Relaxed point defects in TeBi2Ba4 (I-42d)

Each is one defect in a periodic cell, named by the atoms that it adds and removes. Nearby atoms may have rearranged, and its site needn't be the most stable one. Unless it was free, the lattice is the bulk crystal's, which may come from another functional.

One interstitial H atom (Ba32Bi16HTe8, charge +1), loosely relaxed in r2SCAN+rVV10:
57
Lattice="0 -10.5599 10.5146 10.5599 0 10.5146 -10.5599 0 10.5146" pbc="T T T"
Ba -0.812 -1.855 3.165
Bi -1.385 -2.633 6.529
Ba 1.829 -0.783 7.249
Te -5.336 -0.006 7.85
Ba -4.558 -3.419 8.419
Bi 2.605 -4.007 9.196
Ba 0.667 -7.156 9.848
Ba -0.821 -3.401 9.89
Te -0.03 -0.008 10.467
Ba -7.187 -0.831 10.988
Ba 3.367 -0.751 11.047
Bi 3.878 -7.857 11.737
Bi -3.971 -2.649 11.776
Bi 6.583 -2.645 11.797
Ba -3.446 -6.059 12.509
Ba -7.199 -4.51 12.512
Ba 3.349 -4.416 12.586
H 3.355 -9.353 12.837
Te -0.043 -5.28 13.113
Ba 0.659 -8.672 13.695
Ba -0.812 -1.877 13.685
Bi -2.711 -9.204 14.413
Bi 2.592 -1.352 14.404
Bi -7.947 -1.3 14.375
Ba -6.121 -8.694 15.096
Ba -4.54 -1.887 15.134
Ba 4.465 -8.675 15.228
Ba 6.016 -1.872 15.152
Te -5.343 -5.286 15.732
Te 5.221 -5.274 15.729
Ba -1.934 -6.039 16.332
Ba 8.636 -6.036 16.323
Ba -8.744 -4.519 16.315
Ba 1.806 -4.519 16.334
Bi 1.294 -7.931 17.044
Bi -1.411 -2.634 17.044
Ba 1.815 -0.781 17.748
Ba -1.935 -9.784 17.758
Te 5.22 -10.559 18.359
Ba -6.103 -7.17 18.808
Ba 4.452 -7.141 18.962
Ba -4.567 -3.414 18.957
Bi -2.734 -6.642 19.702
Bi 7.855 -6.636 19.663
Bi 2.584 -3.926 19.676
Ba 0.712 -7.156 20.395
Ba -0.824 -3.381 20.4
Te 10.525 -10.546 20.997
Ba -3.402 -9.824 21.546
Ba 7.103 -9.799 21.562
Bi 3.867 -7.913 22.29
Ba -3.382 -6.029 23.068
Te -0.029 -5.261 23.633
Ba 0.699 -8.684 24.184
Bi -2.719 -9.199 24.908
Bi 1.297 -7.926 27.538
Ba -1.944 -9.782 28.266

One interstitial H atom (Ba32Bi16HTe8, atomic moments summing to 0.5 μB), relaxed in r2SCAN+rVV10:
57
Lattice="0 -10.5599 10.5146 10.5599 0 10.5146 -10.5599 0 10.5146" pbc="T T T"
Ba -0.809 -1.864 3.183
Bi -1.409 -2.637 6.53
Ba 1.836 -0.785 7.257
Te -5.322 -0.002 7.846
Te 5.233 -0.004 7.843
Ba -4.578 -3.403 8.439
Bi 2.579 -3.935 9.161
Ba 0.716 -7.132 9.845
Ba -0.832 -3.389 9.882
Ba 3.372 -0.753 11.052
Ba -7.186 -0.698 11.123
Bi 3.951 -7.779 11.686
Bi -3.974 -2.635 11.792
Bi 6.591 -2.634 11.789
Ba -3.453 -6.054 12.502
Ba -7.212 -4.483 12.508
Ba 3.341 -4.444 12.531
H 3.134 -9.455 12.984
Te -0.053 -5.27 13.105
Ba 0.729 -8.674 13.663
Ba -0.812 -1.867 13.695
Bi -2.694 -9.204 14.403
Bi 2.596 -1.345 14.413
Bi -7.966 -1.464 14.458
Ba -6.11 -8.691 15.106
Ba 4.406 -8.719 15.086
Ba 6.01 -1.882 15.144
Ba -4.542 -1.901 15.156
Te -5.329 -5.296 15.733
Te 5.22 -5.289 15.73
Ba -1.913 -6.043 16.314
Ba 8.625 -6.038 16.307
Ba -8.751 -4.54 16.322
Ba 1.82 -4.515 16.33
Bi 1.302 -7.928 17.034
Bi -1.405 -2.634 17.051
Ba -1.92 -9.781 17.744
Ba 1.838 -0.787 17.779
Ba -6.076 -7.159 18.843
Ba 4.467 -7.155 18.924
Ba -4.574 -3.424 18.964
Bi -2.685 -6.639 19.669
Bi 7.872 -6.631 19.663
Bi 2.584 -3.904 19.678
Ba 0.734 -7.15 20.386
Ba -0.823 -3.387 20.406
Te -0.027 -10.558 20.988
Te 10.53 -10.534 20.995
Ba -3.403 -9.811 21.538
Ba 7.109 -9.793 21.562
Bi 3.878 -7.905 22.285
Ba -3.449 -6.048 23.03
Te -0.051 -5.275 23.617
Ba 0.702 -8.683 24.187
Bi -2.715 -9.21 24.907
Bi 1.296 -7.944 27.542
Ba -1.937 -9.779 28.262
